Relaxed point defects in AlSc2Cu3O6 (P-3m1)

Each is one defect in a periodic cell, named by the atoms that it adds and removes. Nearby atoms may have rearranged, and its site needn't be the most stable one. Unless it was free, the lattice is the bulk crystal's, which may come from another functional.

One O vacancy (Al9Cu27O53Sc18, charge +2), loosely relaxed in r2SCAN:
107
Lattice="9.2776 0 0 4.6388 8.0347 0 0 0 17.0779" pbc="T T T"
Al 6.175 -0.001 0.027
Al 4.636 2.691 -0.002
Al 3.098 5.352 -0.001
Al 9.275 5.369 0.03
Al 7.74 8.031 0.025
O 3.079 1.815 0.869
O 6.196 1.817 0.87
O 7.707 4.442 0.868
O 10.842 4.441 0.868
O 4.634 4.464 0.894
O 6.156 7.137 0.868
O 9.276 7.146 0.904
O 12.399 7.142 0.87
Cu 2.888 1.818 2.723
Cu 6.351 1.796 2.727
Cu 7.779 4.316 2.722
Cu 10.771 4.286 2.723
Cu 4.622 4.452 2.739
Cu 9.287 7.157 2.738
Cu 6.068 7.299 2.718
Cu 12.476 7.316 2.722
Cu 9.419 1.599 2.792
O 3.054 1.782 4.541
O 6.211 1.782 4.545
O 7.746 4.446 4.538
O 10.802 4.444 4.539
O 4.633 4.467 4.545
O 9.276 7.149 4.534
O 6.168 7.179 4.536
O 12.379 7.179 4.54
O 9.272 1.79 4.646
Sc 4.633 0.897 5.615
Sc 3.085 3.572 5.637
Sc 6.183 3.573 5.634
Sc 4.635 6.255 5.636
Sc 7.728 6.254 5.608
Sc 10.82 6.253 5.611
Sc 1.541 0.898 5.72
Sc 7.727 0.899 5.712
Sc 9.273 3.574 5.699
O 1.561 2.697 6.744
O 4.634 2.673 6.679
O 7.705 2.697 6.742
O 6.189 5.365 6.675
O 9.271 5.386 6.698
O 12.358 5.364 6.677
O 4.632 8.01 6.745
O 7.749 8.021 6.704
O 10.794 8.022 6.703
Cu 4.638 2.642 8.512
Cu 6.219 5.38 8.51
Cu 9.273 5.385 8.535
Cu 12.334 5.381 8.511
Cu 7.751 8.02 8.54
Cu 10.802 8.023 8.54
Cu 7.725 2.684 8.573
Cu 10.817 2.684 8.574
Cu 13.909 8.034 8.575
O 4.639 2.644 10.341
O 6.216 5.378 10.34
O 12.338 5.379 10.34
O 3.089 0.004 10.373
O 6.188 0.004 10.373
O 9.276 0.018 10.404
O 7.744 2.673 10.402
O 10.809 2.674 10.403
O 9.277 5.357 10.37
Sc 4.637 4.466 11.316
Sc 3.091 1.782 11.444
Sc 6.183 1.781 11.445
Sc 7.735 4.469 11.443
Sc 10.818 4.47 11.445
Sc 6.188 7.147 11.446
Sc 9.278 7.144 11.431
Sc 12.363 7.146 11.448
Sc 9.275 1.787 11.489
O 4.636 0.891 12.531
O 3.116 3.587 12.473
O 6.157 3.588 12.472
O 4.637 6.219 12.476
O 7.733 6.252 12.53
O 10.818 6.252 12.534
O 1.552 0.89 12.577
O 7.722 0.89 12.578
O 9.276 3.582 12.577
Cu 4.636 0.89 14.349
Cu 3.158 3.61 14.279
Cu 6.116 3.611 14.278
Cu 4.638 6.174 14.281
Cu 7.74 6.257 14.347
Cu 1.435 0.963 14.403
Cu 7.84 0.962 14.403
Cu 9.278 3.443 14.405
Cu 10.814 6.256 14.351
O 3.15 3.606 16.134
O 6.12 3.608 16.134
O 4.637 6.18 16.137
O 4.636 0.9 16.209
O 7.726 6.249 16.207
O 10.826 6.249 16.211
O 1.408 0.971 16.31
O 7.862 0.974 16.308
O 9.274 3.415 16.313
Al 1.712 2.776 16.934
Al 7.558 2.777 16.934
Al 4.636 7.843 16.935
Al 6.174 5.351 17.074

One O vacancy (Al9Cu27O53Sc18, charge +1, atomic moments summing to 0.6 μB), relaxed in r2SCAN:
107
Lattice="9.2776 0 0 4.6388 8.0347 0 0 0 17.0779" pbc="T T T"
Al 4.637 2.682 0.002
Al 3.096 5.354 0.002
Al 6.181 5.355 0.003
Al 9.278 5.365 0.027
Al 7.742 8.027 0.024
Al 10.816 8.029 0.025
O 3.107 1.801 0.875
O 6.173 1.805 0.875
O 4.637 4.463 0.891
O 7.707 4.462 0.874
O 10.846 4.464 0.874
O 6.181 7.119 0.873
O 9.279 7.142 0.904
O 12.377 7.122 0.875
Cu 9.344 1.699 2.623
Cu 2.945 1.809 2.73
Cu 6.291 1.8 2.732
Cu 10.795 4.342 2.729
Cu 7.756 4.359 2.729
Cu 4.628 4.454 2.743
Cu 9.283 7.152 2.746
Cu 6.092 7.268 2.728
Cu 12.452 7.258 2.73
O 9.275 1.786 4.545
O 7.729 4.457 4.549
O 3.072 1.79 4.554
O 6.192 1.79 4.554
O 4.633 4.467 4.561
O 10.818 4.456 4.55
O 9.275 7.147 4.555
O 6.172 7.159 4.551
O 12.375 7.157 4.552
Sc 4.632 0.898 5.629
Sc 7.736 0.902 5.645
Sc 3.085 3.572 5.647
Sc 6.182 3.573 5.644
Sc 9.273 3.563 5.633
Sc 4.634 6.254 5.643
Sc 7.725 6.253 5.626
Sc 10.821 6.251 5.628
Sc 1.531 0.901 5.653
O 6.176 0 6.699
O 4.634 2.675 6.7
O 7.725 2.684 6.719
O 10.818 2.685 6.722
O 6.184 5.362 6.698
O 9.271 5.361 6.694
O 12.361 5.362 6.7
O 7.73 8.033 6.701
O 13.909 8.032 6.725
Cu 6.182 0 8.532
Cu 4.636 2.649 8.528
Cu 6.21 5.376 8.527
Cu 9.274 5.361 8.528
Cu 12.339 5.377 8.528
Cu 7.731 8.033 8.533
Cu 9.27 0.011 8.558
Cu 7.738 2.678 8.552
Cu 10.808 2.68 8.555
O 3.082 0.008 10.367
O 6.195 0.008 10.366
O 9.276 0.014 10.392
O 4.639 2.656 10.356
O 7.741 2.675 10.387
O 10.814 2.676 10.389
O 9.278 5.349 10.363
O 6.207 5.373 10.356
O 12.347 5.374 10.357
Sc 3.089 1.785 11.447
Sc 6.187 1.784 11.446
Sc 4.637 4.467 11.357
Sc 7.735 4.465 11.444
Sc 10.818 4.466 11.447
Sc 6.185 7.148 11.45
Sc 9.278 7.144 11.407
Sc 9.276 1.789 11.47
Sc 12.367 7.148 11.451
O 4.637 0.885 12.516
O 3.108 3.583 12.491
O 6.166 3.583 12.489
O 4.637 6.23 12.494
O 7.739 6.254 12.515
O 10.813 6.255 12.517
O 1.547 0.894 12.566
O 7.727 0.895 12.567
O 9.275 3.577 12.567
Cu 4.64 0.875 14.338
Cu 3.129 3.593 14.305
Cu 6.146 3.594 14.302
Cu 4.639 6.209 14.308
Cu 7.751 6.258 14.337
Cu 10.806 6.258 14.339
Cu 1.449 0.955 14.402
Cu 7.83 0.953 14.403
Cu 9.28 3.453 14.403
O 4.64 0.888 16.191
O 3.128 3.59 16.156
O 6.144 3.593 16.153
O 4.639 6.209 16.159
O 7.738 6.248 16.191
O 10.821 6.249 16.191
O 1.435 0.956 16.299
O 7.842 0.959 16.3
O 9.276 3.435 16.303
Al 1.678 2.75 17.016
Al 7.594 2.755 17.006
Al 4.64 7.886 17.023

One Sc vacancy (Al9Cu27O54Sc17, charge -2, atomic moments summing to 1.1 μB), relaxed in r2SCAN:
107
Lattice="9.2776 0 0 4.6388 8.0347 0 0 0 17.0779" pbc="T T T"
O 3.102 1.789 0.894
O 6.178 1.789 0.895
O 9.28 1.787 0.898
O 4.641 4.465 0.891
O 7.726 4.468 0.895
O 10.832 4.469 0.894
O 6.187 7.135 0.894
O 9.28 7.143 0.894
O 12.37 7.134 0.895
Cu 3.114 1.788 2.738
Cu 6.162 1.789 2.739
Cu 9.277 1.784 2.732
Cu 4.639 4.462 2.739
Cu 7.716 4.477 2.739
Cu 10.839 4.479 2.738
Cu 6.191 7.121 2.738
Cu 9.277 7.141 2.744
Cu 12.363 7.119 2.738
O 9.277 1.783 4.547
O 3.105 1.788 4.561
O 6.172 1.788 4.562
O 4.639 4.462 4.565
O 7.723 4.471 4.562
O 10.833 4.471 4.562
O 6.188 7.129 4.561
O 9.278 7.141 4.573
O 12.367 7.128 4.562
Sc 1.548 0.89 5.625
Sc 7.729 0.89 5.624
Sc 9.278 3.57 5.624
Sc 4.637 0.893 5.665
Sc 3.095 3.57 5.657
Sc 6.182 3.572 5.658
Sc 4.64 6.244 5.656
Sc 7.728 6.247 5.664
Sc 10.825 6.246 5.663
O 3.083 0.002 6.701
O 6.19 0.001 6.7
O 9.276 0.008 6.668
O 4.638 2.678 6.715
O 7.74 2.669 6.667
O 10.814 2.67 6.664
O 9.276 5.345 6.699
O 3.093 5.354 6.714
O 6.183 5.354 6.713
Cu 3.086 0.003 8.542
Cu 1.597 2.705 8.497
Cu 7.677 2.702 8.501
Cu 9.278 5.35 8.54
Cu 4.634 7.97 8.503
Cu 10.82 8.029 8.541
Cu 4.643 2.671 8.564
Cu 6.189 5.361 8.562
Cu 12.368 5.366 8.562
O 1.687 2.759 10.261
O 7.597 2.757 10.265
O 9.28 5.376 10.346
O 4.639 7.879 10.265
O 7.749 8.027 10.349
O 10.809 8.026 10.35
O 4.643 2.661 10.374
O 6.203 5.367 10.374
O 12.357 5.369 10.372
Sc 2.995 1.788 11.432
Sc 6.284 1.785 11.436
Sc 7.78 4.38 11.432
Sc 10.777 4.379 11.429
Sc 4.641 4.466 11.382
Sc 6.136 7.225 11.436
Sc 12.419 7.226 11.436
Sc 9.276 7.14 11.491
O 4.636 0.91 12.503
O 3.107 3.58 12.522
O 6.17 3.578 12.523
O 4.637 6.232 12.526
O 7.715 6.238 12.503
O 10.838 6.236 12.505
O 1.681 0.816 12.6
O 7.593 0.812 12.604
O 9.279 3.725 12.6
Cu 4.634 0.897 14.314
Cu 3.104 3.581 14.33
Cu 6.189 3.572 14.329
Cu 7.731 6.245 14.316
Cu 10.825 6.237 14.315
Cu 4.641 6.253 14.331
Cu 1.615 0.862 14.361
Cu 7.67 0.857 14.365
Cu 9.286 3.651 14.361
O 1.546 0.896 16.215
O 4.64 0.891 16.186
O 7.734 0.895 16.218
O 3.095 3.572 16.194
O 6.188 3.57 16.193
O 9.281 3.569 16.215
O 10.823 6.25 16.187
O 4.64 6.252 16.194
O 7.734 6.25 16.189
Al 0.002 0.001 17.07
Al 6.185 0 17.063
Al 1.55 2.68 17.07
Al 4.641 2.68 17.062
Al 7.733 2.679 17.07
Al 3.094 5.357 17.063
Al 6.188 5.358 17.062
Al 9.278 5.359 17.064
Al 7.734 8.034 17.062

One Al vacancy (Al8Cu27O54Sc18, charge -2, atomic moments summing to 1.1 μB), relaxed in r2SCAN:
107
Lattice="9.2776 0 0 4.6388 8.0347 0 0 0 17.0779" pbc="T T T"
Al 3.061 0.001 0
Al 4.638 2.68 0.046
Al 10.808 2.654 0
O 9.277 2.127 0.942
O 7.742 4.471 0.856
O 10.815 4.473 0.86
O 6.478 6.974 0.941
O 12.08 6.976 0.937
O 9.28 7.133 0.86
O 3.136 1.811 0.983
O 6.142 1.809 0.981
O 4.639 4.417 0.981
Cu 9.277 1.932 2.718
Cu 7.745 4.472 2.696
Cu 10.805 4.472 2.697
Cu 6.313 7.069 2.717
Cu 9.275 7.124 2.698
Cu 12.222 7.058 2.716
Cu 3.142 1.814 2.788
Cu 6.134 1.814 2.786
Cu 4.638 4.405 2.785
O 10.842 4.451 4.55
O 3.102 1.792 4.62
O 6.172 1.792 4.619
O 9.278 1.77 4.557
O 4.638 4.449 4.617
O 7.711 4.452 4.55
O 6.172 7.15 4.557
O 12.378 7.147 4.554
O 9.276 7.164 4.551
Sc 1.54 0.888 5.622
Sc 7.735 0.887 5.618
Sc 9.276 3.569 5.578
Sc 7.727 6.248 5.579
Sc 10.823 6.247 5.58
Sc 4.636 6.253 5.617
Sc 4.636 0.886 5.671
Sc 3.086 3.573 5.671
Sc 6.187 3.573 5.671
O 7.752 2.675 6.71
O 10.799 2.677 6.712
O 6.192 5.375 6.711
O 9.274 5.354 6.668
O 12.357 5.375 6.711
O 7.718 8.013 6.713
O 10.833 8.012 6.71
O 13.913 8.032 6.712
O 4.636 2.677 6.753
Cu 0 0 8.538
Cu 3.072 -0.001 8.538
Cu 6.205 0 8.535
Cu 7.742 2.661 8.536
Cu 10.813 2.662 8.538
Cu 3.103 5.374 8.536
Cu 6.174 5.375 8.537
Cu 9.277 5.357 8.495
Cu 4.639 2.679 8.578
O 9.279 5.359 10.321
O 0.003 0.003 10.363
O 3.083 0.022 10.364
O 6.198 0.023 10.361
O 1.559 2.66 10.363
O 4.642 2.681 10.405
O 7.723 2.66 10.362
O 3.118 5.359 10.362
O 6.165 5.361 10.363
Sc 7.728 4.462 11.402
Sc 10.83 4.463 11.403
Sc 9.28 7.149 11.403
Sc 3.094 1.788 11.493
Sc 6.189 1.787 11.494
Sc 9.279 1.782 11.457
Sc 4.641 4.467 11.494
Sc 6.182 7.147 11.457
Sc 12.376 7.147 11.452
O 1.538 0.889 12.519
O 4.641 0.872 12.523
O 7.744 0.886 12.517
O 3.074 3.584 12.522
O 6.205 3.583 12.523
O 9.278 3.586 12.456
O 7.744 6.243 12.455
O 10.814 6.244 12.455
O 4.638 6.265 12.516
Cu 9.278 3.63 14.288
Cu 7.782 6.22 14.288
Cu 10.774 6.22 14.286
Cu 4.641 0.914 14.376
Cu 1.692 0.979 14.358
Cu 7.602 0.968 14.356
Cu 3.109 3.564 14.376
Cu 6.171 3.562 14.377
Cu 4.637 6.103 14.356
O 1.834 1.061 16.137
O 7.435 1.063 16.133
O 9.276 3.619 16.093
O 4.636 5.909 16.132
O 7.771 6.226 16.093
O 10.778 6.224 16.092
O 4.634 0.904 16.213
O 3.099 3.564 16.214
O 6.172 3.564 16.217
Al 9.275 5.357 17.028
Al 6.214 0.002 17.075
Al 7.745 2.653 17.076
Al 6.169 5.384 17.076
Al 12.383 5.383 17.073

One interstitial O atom (Al9Cu27O55Sc18, charge -2), relaxed in r2SCAN:
109
Lattice="9.2776 0 0 4.6388 8.0347 0 0 0 17.0779" pbc="T T T"
Al 4.641 2.678 0.03
Al 9.276 0.008 0.422
O 9.279 2.073 0.844
O 7.744 4.472 0.835
O 10.815 4.472 0.835
O 6.431 7 0.843
O 12.125 7 0.846
O 9.279 7.13 0.837
O 3.124 1.802 0.899
O 6.158 1.804 0.898
O 4.642 4.427 0.899
O 9.278 0.004 2.231
Cu 3.117 1.801 2.742
Cu 6.172 1.806 2.743
Cu 9.261 1.953 2.74
Cu 4.649 4.439 2.743
Cu 7.772 4.488 2.707
Cu 10.774 4.5 2.706
Cu 6.315 7.04 2.739
Cu 9.284 7.076 2.707
Cu 12.227 7.054 2.743
O 3.095 1.785 4.58
O 6.182 1.784 4.583
O 9.273 1.785 4.606
O 7.706 4.447 4.561
O 10.845 4.446 4.56
O 4.638 4.458 4.584
O 6.183 7.134 4.606
O 12.369 7.139 4.609
O 9.275 7.165 4.56
Sc 1.538 0.885 5.623
Sc 4.635 0.886 5.643
Sc 7.736 0.885 5.636
Sc 3.088 3.568 5.644
Sc 6.183 3.568 5.646
Sc 9.275 3.563 5.577
Sc 7.725 6.247 5.578
Sc 10.825 6.247 5.575
Sc 4.637 6.251 5.636
O 4.636 2.673 6.742
O 7.732 2.681 6.721
O 10.818 2.678 6.719
O 6.191 5.351 6.721
O 9.275 5.352 6.67
O 12.359 5.351 6.72
O 4.639 8.032 6.742
O 7.73 8.026 6.719
O 10.816 8.024 6.72
Cu 3.071 0.014 8.538
Cu 6.207 0.013 8.538
Cu 1.548 2.651 8.537
Cu 7.731 2.653 8.538
Cu 3.115 5.366 8.538
Cu 6.165 5.366 8.538
Cu 9.277 5.355 8.478
Cu 0.002 0 8.566
Cu 4.638 2.675 8.569
O 9.28 5.358 10.297
O 0.002 0.002 10.401
O 3.064 0.023 10.368
O 6.22 0.022 10.368
O 1.552 2.643 10.367
O 7.732 2.642 10.368
O 4.641 2.68 10.406
O 3.128 5.376 10.367
O 6.156 5.375 10.367
Sc 7.732 4.462 11.357
Sc 10.829 4.464 11.356
Sc 9.282 7.146 11.356
Sc 3.089 1.784 11.482
Sc 6.193 1.783 11.48
Sc 9.28 1.782 11.478
Sc 4.641 4.472 11.477
Sc 6.181 7.145 11.478
Sc 12.377 7.145 11.48
O 9.28 3.601 12.435
O 7.759 6.235 12.434
O 10.799 6.234 12.436
O 4.641 0.863 12.502
O 3.069 3.588 12.501
O 6.211 3.586 12.5
O 1.543 0.89 12.563
O 7.739 0.891 12.563
O 4.641 6.255 12.562
Cu 4.642 0.875 14.335
Cu 3.079 3.583 14.335
Cu 6.206 3.583 14.333
Cu 9.279 3.658 14.256
Cu 7.807 6.207 14.255
Cu 10.753 6.208 14.256
Cu 1.492 0.863 14.416
Cu 7.794 0.859 14.415
Cu 4.639 6.313 14.414
O 9.278 3.64 16.066
O 7.79 6.216 16.065
O 10.766 6.216 16.066
O 4.641 0.898 16.169
O 3.098 3.569 16.169
O 6.184 3.568 16.168
O 1.561 0.903 16.262
O 7.723 0.899 16.262
O 4.639 6.23 16.259
Al 9.278 5.358 16.991
Al 7.747 2.711 17.069
Al 10.812 2.71 17.07
Al 6.218 5.356 17.069
Al 12.34 5.355 17.069
Al 7.751 8.008 17.07
Al 10.807 8.007 17.071

One interstitial Sc atom (Al9Cu27O54Sc19, charge +2, atomic moments summing to 0.7 μB), loosely relaxed in r2SCAN:
109
Lattice="9.2776 0 0 4.6388 8.0347 0 0 0 17.0779" pbc="T T T"
Al 9.275 5.354 -0.002
O 3.095 1.785 0.873
O 6.187 1.786 0.889
O 9.28 1.785 0.892
O 4.642 4.462 0.879
O 7.734 4.465 0.924
O 10.826 4.462 0.882
O 6.19 7.137 0.907
O 9.276 7.138 0.901
O 12.372 7.138 0.882
Cu 3.1 1.788 2.709
Cu 6.189 1.799 2.73
Cu 9.28 1.81 2.735
Cu 4.653 4.44 2.717
Cu 10.803 4.428 2.721
Cu 12.381 7.142 2.72
Cu 7.754 4.505 2.789
Cu 6.257 7.103 2.759
Cu 9.203 7.106 2.751
O 3.101 1.798 4.545
O 6.204 1.781 4.571
O 9.27 1.802 4.581
O 4.65 4.436 4.553
O 10.808 4.408 4.558
O 6.271 7.093 4.616
O 9.19 7.103 4.604
O 12.387 7.156 4.552
O 7.759 4.504 4.657
Sc 1.538 0.871 5.505
Sc 4.656 0.872 5.521
Sc 10.823 6.237 5.539
Sc 3.099 3.592 5.561
Sc 6.206 3.57 5.576
Sc 4.646 6.242 5.6
Sc 7.739 0.871 5.674
Sc 9.284 3.559 5.669
Sc 7.738 6.253 5.895
O 7.714 2.668 6.731
O 6.103 5.278 6.732
O 9.38 5.311 6.731
O 12.363 5.348 6.666
O 4.684 8.028 6.692
O 10.791 8.011 6.674
O 3.096 0.214 6.864
O 1.675 2.603 6.865
O 4.534 2.608 6.853
Sc 3.117 1.784 8.284
Cu 7.749 2.715 8.549
Cu 12.342 5.374 8.499
Cu 10.821 7.965 8.5
Cu 13.888 7.987 8.514
Cu 5.288 3.141 8.558
Cu 10.237 3.156 8.583
Cu 9.218 5.343 8.554
Cu 6.268 5.355 8.552
Cu 7.766 7.26 8.591
O 4.547 2.631 10.232
O 3.084 0.15 10.256
O 1.625 2.635 10.273
O 12.36 5.388 10.326
O 10.843 8.024 10.319
O 13.887 8.028 10.332
O 7.731 2.73 10.362
O 6.231 5.328 10.378
O 9.225 5.315 10.381
Sc 6.176 1.778 11.375
Sc 9.275 1.783 11.392
Sc 4.626 4.47 11.367
Sc 10.824 4.471 11.393
Sc 6.181 7.153 11.374
Sc 9.273 7.152 11.361
Sc 12.361 7.143 11.507
Sc 3.089 1.794 11.596
Sc 7.726 4.468 11.616
O 1.51 0.874 12.492
O 4.668 0.873 12.486
O 7.721 0.928 12.478
O 6.114 3.531 12.486
O 9.33 3.536 12.5
O 3.094 3.62 12.492
O 4.665 6.237 12.473
O 10.78 6.244 12.478
O 7.729 6.326 12.49
Cu 1.522 0.871 14.332
Cu 4.663 0.871 14.328
Cu 7.727 0.91 14.323
Cu 6.149 3.548 14.327
Cu 3.096 3.602 14.329
Cu 9.307 3.552 14.336
Cu 4.662 6.249 14.318
Cu 7.733 6.299 14.332
Cu 10.794 6.252 14.321
O 1.542 0.884 16.179
O 4.645 0.885 16.176
O 7.734 0.894 16.173
O 3.094 3.573 16.172
O 6.196 3.572 16.176
O 9.271 3.57 16.182
O 7.732 6.244 16.181
O 10.818 6.25 16.172
O 4.648 6.251 16.17
Al 1.545 2.677 17.063
Al 4.644 2.677 17.06
Al 7.734 2.679 17.074
Al 3.095 5.358 17.058
Al 6.191 5.355 17.075
Al 4.641 8.031 17.068
Al 7.733 8.028 17.072
Al 10.826 8.032 17.066

One interstitial Al atom (Al10Cu27O54Sc18, charge +3), relaxed in r2SCAN:
109
Lattice="9.2776 0 0 4.6388 8.0347 0 0 0 17.0779" pbc="T T T"
O 3.115 1.796 0.846
O 9.26 1.793 0.844
O 6.185 7.122 0.842
O 6.188 1.792 0.881
O 4.647 4.463 0.88
O 7.731 4.462 0.879
O 10.826 4.453 0.874
O 9.271 7.147 0.875
O 12.38 7.146 0.876
Cu 6.17 6.942 2.649
Cu 6.19 1.783 2.719
Cu 3.269 1.882 2.652
Cu 9.097 1.867 2.651
Cu 10.819 4.437 2.706
Cu 4.641 4.471 2.718
Cu 7.745 4.473 2.718
Cu 9.252 7.148 2.706
Cu 12.394 7.153 2.709
Al 1.547 0.892 4.167
O 3.031 1.748 4.508
O 9.339 1.746 4.508
O 10.824 4.398 4.541
O 6.182 7.213 4.507
O 9.222 7.174 4.543
O 12.428 7.174 4.545
O 6.187 1.749 4.564
O 4.61 4.483 4.562
O 7.761 4.481 4.561
Sc 10.824 6.248 5.469
Sc 6.185 3.571 5.562
Sc 4.625 0.884 5.656
Sc 7.746 0.884 5.657
Sc 3.08 3.563 5.652
Sc 9.292 3.563 5.653
Sc 4.639 6.264 5.659
Sc 7.731 6.265 5.653
O 4.634 2.675 6.671
O 7.736 2.675 6.672
O 6.186 5.36 6.673
O 9.304 5.371 6.665
O 12.34 5.37 6.666
O 10.822 7.999 6.666
O 0.002 0 6.835
O 1.544 2.673 6.826
O 7.727 8.032 6.828
Sc 1.548 0.891 7.759
Cu 4.666 2.695 8.5
Cu 7.728 2.698 8.502
Cu 6.2 5.344 8.504
Cu 9.311 5.373 8.504
Cu 12.332 5.373 8.504
Cu 10.822 7.988 8.503
Cu 10.803 3.331 8.611
Cu 8.286 7.682 8.613
Cu 13.35 7.699 8.621
O 0.005 0.001 10.335
O 1.551 2.682 10.328
O 4.635 2.674 10.31
O 7.751 2.674 10.313
O 6.194 5.373 10.315
O 9.3 5.368 10.32
O 12.359 5.369 10.32
O 7.739 8.033 10.33
O 10.831 8.015 10.319
Sc 3.102 1.788 11.435
Sc 6.191 1.789 11.393
Sc 9.28 1.79 11.444
Sc 4.647 4.463 11.394
Sc 7.736 4.463 11.4
Sc 6.192 7.14 11.446
Sc 10.83 4.467 11.471
Sc 9.286 7.143 11.472
Sc 12.373 7.143 11.475
O 6.189 3.57 12.449
O 1.553 0.896 12.479
O 4.655 0.904 12.476
O 7.724 0.904 12.478
O 3.111 3.575 12.475
O 9.27 3.577 12.479
O 4.646 6.233 12.478
O 7.736 6.234 12.479
O 10.828 6.249 12.507
Cu 1.558 0.9 14.313
Cu 4.667 0.902 14.308
Cu 7.707 0.901 14.309
Cu 3.115 3.588 14.307
Cu 6.188 3.571 14.286
Cu 9.267 3.591 14.31
Cu 4.635 6.222 14.309
Cu 7.745 6.227 14.31
Cu 10.827 6.248 14.337
O 6.187 3.571 16.145
O 1.55 0.894 16.163
O 4.652 0.891 16.155
O 7.721 0.89 16.155
O 3.099 3.58 16.155
O 9.277 3.579 16.156
O 4.633 6.241 16.155
O 7.74 6.242 16.156
O 10.825 6.248 16.182
Al 6.187 0 17.044
Al 4.65 2.683 17.017
Al 7.725 2.683 17.018
Al 10.827 2.69 17.019
Al 6.187 5.347 17.017
Al 3.095 5.356 17.044
Al 9.279 5.356 17.043
Al 7.744 8.029 17.019
Al 13.907 8.029 17.018

One interstitial Al atom (Al10Cu27O54Sc18, charge +2, atomic moments summing to 0.7 μB), relaxed in r2SCAN:
109
Lattice="9.2776 0 0 4.6388 8.0347 0 0 0 17.0779" pbc="T T T"
O 3.135 1.808 0.83
O 9.241 1.807 0.828
O 6.187 7.097 0.828
O 6.189 1.795 0.873
O 10.827 4.449 0.874
O 4.65 4.46 0.872
O 7.727 4.46 0.87
O 12.385 7.149 0.875
O 9.268 7.15 0.874
Cu 6.189 1.816 2.713
Cu 3.335 1.921 2.661
Cu 9.034 1.906 2.658
Cu 4.669 4.449 2.712
Cu 7.707 4.448 2.709
Cu 10.825 4.426 2.703
Cu 6.174 6.868 2.657
Cu 9.248 7.16 2.704
Cu 12.404 7.161 2.706
Al 1.546 0.889 3.932
O 10.826 4.443 4.531
O 7.718 4.455 4.548
O 9.262 7.152 4.532
O 12.389 7.151 4.535
O 2.992 1.725 4.562
O 9.374 1.725 4.558
O 6.186 1.794 4.554
O 4.65 4.457 4.552
O 6.184 7.251 4.556
Sc 4.639 0.884 5.595
Sc 7.733 0.885 5.597
Sc 3.087 3.573 5.593
Sc 9.284 3.573 5.589
Sc 10.825 6.247 5.586
Sc 4.635 6.251 5.596
Sc 7.737 6.251 5.591
Sc 6.185 3.569 5.674
O 4.602 2.656 6.677
O 7.768 2.658 6.677
O 3.094 5.353 6.671
O 6.187 5.394 6.678
O 9.274 5.352 6.667
O 10.823 8.033 6.672
O 10.821 2.83 6.82
O 7.861 7.954 6.821
O 13.793 7.96 6.82
Sc 1.552 0.896 7.226
Cu 4.645 2.683 8.508
Cu 7.745 2.683 8.508
Cu 6.195 5.366 8.509
Cu 9.319 5.379 8.511
Cu 12.327 5.38 8.514
Cu 10.824 7.98 8.515
Cu 10.808 3.151 8.646
Cu 8.131 7.78 8.648
Cu 13.515 7.796 8.648
O 4.627 2.671 10.321
O 7.755 2.669 10.323
O 6.189 5.382 10.324
O 9.306 5.372 10.336
O 12.35 5.373 10.338
O 10.828 8.008 10.339
O 10.826 2.701 10.399
O 7.753 8.024 10.401
O 13.902 8.025 10.402
Sc 6.189 1.787 11.388
Sc 4.643 4.465 11.388
Sc 7.735 4.465 11.387
Sc 3.101 1.79 11.46
Sc 9.277 1.789 11.468
Sc 10.828 4.473 11.495
Sc 6.188 7.138 11.47
Sc 9.289 7.139 11.496
Sc 12.366 7.139 11.496
O 6.188 3.572 12.446
O 1.551 0.895 12.508
O 4.663 0.91 12.493
O 7.711 0.909 12.495
O 3.12 3.582 12.493
O 9.255 3.585 12.494
O 4.643 6.221 12.496
O 7.733 6.221 12.494
O 10.826 6.249 12.538
Cu 1.556 0.898 14.335
Cu 4.682 0.904 14.317
Cu 7.693 0.902 14.318
Cu 3.124 3.601 14.317
Cu 6.19 3.571 14.281
Cu 9.257 3.603 14.317
Cu 4.628 6.21 14.319
Cu 7.751 6.214 14.317
Cu 10.827 6.248 14.356
O 6.188 3.57 16.139
O 1.551 0.894 16.18
O 4.661 0.884 16.156
O 7.715 0.882 16.156
O 3.097 3.591 16.156
O 9.28 3.591 16.156
O 4.623 6.238 16.156
O 7.752 6.239 16.156
O 10.826 6.249 16.195
Al 6.188 0.002 17.046
Al 4.647 2.681 17.016
Al 7.73 2.681 17.016
Al 10.827 2.688 17.039
Al 3.097 5.355 17.046
Al 6.188 5.351 17.016
Al 9.278 5.356 17.045
Al 7.743 8.03 17.039
Al 13.912 8.03 17.039
